Relaxed surfaces of WS4B (P1)

Miller indices refer to the conventional cell with roughly a = 6.3 Å, b = 10.7 Å, c = 13.2 Å, alpha = 90.0°, beta = 82.0°, gamma = 90.0°. A slab's termination, or an adsorbate's site, needn't be the most stable one. Unless it was free, the lattice is the bulk crystal's, which may come from another functional.

A (001) slab (8 B, 32 S and 8 W atoms), relaxed in r2SCAN+rVV10 with the first 20 atoms held:
48
Lattice="6.3277 0 0 -0.0066 10.6872 0 0 0 24.5623" pbc="T T F"
S 3.922 0.543 10.716
S 2.995 9.394 10.747
B 2.527 1.655 10.825
S 3.019 3.403 10.813
B 1.621 4.545 10.846
S 2.035 6.311 10.844
S 0.883 0.961 10.94
S 6.248 4.045 10.882
S 5.317 5.877 10.891
B 0.385 6.996 10.883
S 6.221 8.743 10.932
B 1.294 9.885 10.867
S 4.663 2.591 14.047
S 1.499 2.592 14.056
S 3.091 5.263 14.06
S 6.257 5.267 14.07
S 1.509 7.933 14.06
S 4.665 7.929 14.054
S 3.077 10.605 14.058
S 6.236 10.601 14.058
S 2.253 0.203 6.922
S 1.314 2.045 7.049
S 1.357 8.019 7.089
S 0.367 5.11 7.181
B 0.868 9.769 7.189
B 6.287 6.881 7.289
B 5.966 1.536 7.373
B 5.059 4.419 7.459
S 5.564 10.451 7.501
S 4.575 2.672 7.606
S 4.599 7.383 7.553
S 3.67 5.537 7.659
W 1.5 0.8 15.634
W 4.665 0.803 15.634
W 3.086 3.472 15.635
W 6.247 3.472 15.637
W 1.509 6.145 15.643
W 4.669 6.145 15.641
W 3.085 8.817 15.639
W 6.246 8.814 15.636
S 1.502 2.589 17.213
S 4.666 2.589 17.213
S 3.089 5.258 17.219
S 6.252 5.261 17.219
S 1.503 7.937 17.217
S 4.667 7.935 17.217
S 3.078 10.608 17.213
S 6.241 10.605 17.213

A (001) slab (8 B, 32 S and 8 W atoms), relaxed in r2SCAN+rVV10 with the first 24 atoms held:
48
Lattice="6.3277 0 0 -0.0066 10.6872 0 0 0 24.5468" pbc="T T F"
S 1.322 0.946 10.71
S 4.486 0.945 10.701
S 2.914 3.616 10.714
S 6.08 3.621 10.724
S 1.333 6.287 10.715
S 4.488 6.283 10.708
S 2.9 8.959 10.712
S 6.059 8.955 10.712
W 2.907 1.827 12.273
W 6.067 1.826 12.271
W 1.334 4.499 12.281
W 4.491 4.498 12.279
W 2.911 7.173 12.276
W 6.071 7.167 12.272
W 1.317 9.839 12.27
W 4.48 9.845 12.271
S 1.318 0.941 13.823
S 4.485 0.945 13.834
S 2.91 3.614 13.847
S 6.077 3.612 13.837
S 1.333 6.292 13.834
S 4.494 6.288 13.835
S 2.904 8.964 13.839
S 6.061 8.958 13.831
S 3.75 9.571 7.115
S 2.804 7.731 7.172
B 2.368 0.007 7.292
S 2.868 1.757 7.336
S 6.085 2.388 7.287
B 1.46 2.899 7.331
S 5.134 4.226 7.281
B 1.107 8.24 7.334
S 1.863 4.674 7.374
B 0.201 5.352 7.351
S 6.029 7.1 7.426
S 0.707 10.014 7.428
S 0.375 5.206 17.132
S 1.378 8.123 17.126
B 5.948 1.634 17.233
S 4.544 2.779 17.238
B 6.303 6.98 17.226
B 0.873 9.869 17.205
S 5.539 10.545 17.196
S 2.275 0.308 17.261
S 1.323 2.145 17.263
B 5.048 4.526 17.274
S 3.66 5.65 17.449
S 4.607 7.489 17.39

A (001) slab (16 B, 64 S and 16 W atoms), relaxed in r2SCAN+rVV10 with the first 56 atoms held:
96
Lattice="6.3277 0 0 -0.0066 10.6872 0 0 0 37.482" pbc="T T F"
W 2.907 1.827 12.273
W 6.067 1.826 12.271
W 1.334 4.499 12.281
W 4.491 4.498 12.279
W 2.911 7.173 12.276
W 6.071 7.167 12.272
W 1.317 9.839 12.27
W 4.48 9.845 12.271
S 1.318 0.941 13.823
S 4.485 0.945 13.834
S 2.91 3.614 13.847
S 6.077 3.612 13.837
S 1.333 6.292 13.834
S 4.494 6.288 13.835
S 2.904 8.964 13.839
S 6.061 8.958 13.831
S 2.26 0.299 17
S 1.329 2.129 17.016
S 0.377 5.213 16.96
B 6.286 6.975 17.032
S 1.356 8.121 16.966
B 0.858 9.866 17.014
B 5.956 1.628 17.056
S 4.561 2.774 17.09
B 5.06 4.52 17.074
S 4.586 7.467 17.147
S 5.536 10.55 17.058
S 3.665 5.633 17.177
S 3.922 0.543 20.305
S 2.995 9.394 20.337
B 2.527 1.655 20.415
S 3.019 3.403 20.403
B 1.621 4.545 20.435
S 2.035 6.311 20.433
S 0.883 0.961 20.53
S 6.248 4.045 20.472
S 5.317 5.877 20.481
B 0.385 6.996 20.473
S 6.221 8.743 20.522
B 1.294 9.885 20.457
S 1.499 2.592 23.646
S 4.663 2.591 23.637
S 3.091 5.263 23.649
S 4.665 7.929 23.643
S 3.077 10.605 23.647
S 6.236 10.601 23.648
S 6.257 5.267 23.66
S 1.509 7.933 23.65
W 1.501 0.798 25.206
W 4.664 0.804 25.206
W 3.084 3.473 25.209
W 6.244 3.472 25.206
W 1.511 6.145 25.216
W 4.668 6.144 25.214
W 3.088 8.819 25.211
W 6.248 8.813 25.207
S 5.181 4.239 7.124
S 2.836 7.744 7.142
S 3.782 9.586 7.098
S 6.13 2.399 7.163
B 2.402 0.018 7.305
B 1.499 2.908 7.326
B 0.24 5.361 7.315
B 1.14 8.251 7.325
S 2.905 1.766 7.398
S 1.897 4.681 7.438
S 6.064 7.108 7.413
S 0.741 10.023 7.444
S 1.322 0.945 10.692
S 4.487 0.945 10.686
S 2.914 3.616 10.699
S 6.077 3.62 10.697
S 1.332 6.288 10.697
S 4.489 6.283 10.691
S 2.901 8.959 10.69
S 6.06 8.955 10.694
S 1.498 2.587 26.786
S 4.661 2.591 26.785
S 3.086 5.26 26.798
S 6.254 5.258 26.79
S 1.509 7.938 26.788
S 4.669 7.934 26.792
S 3.081 10.61 26.791
S 6.239 10.603 26.784
S 5.673 1.497 30.037
S 0.502 6.842 30.033
S 4.668 4.415 30.084
S 1.505 9.76 30.068
B 1 0.817 30.184
B 6.069 3.269 30.173
B 5.178 6.159 30.195
B 0.105 8.613 30.172
S 2.383 1.937 30.412
S 1.436 3.777 30.37
S 3.795 7.277 30.435
S 4.74 9.118 30.386
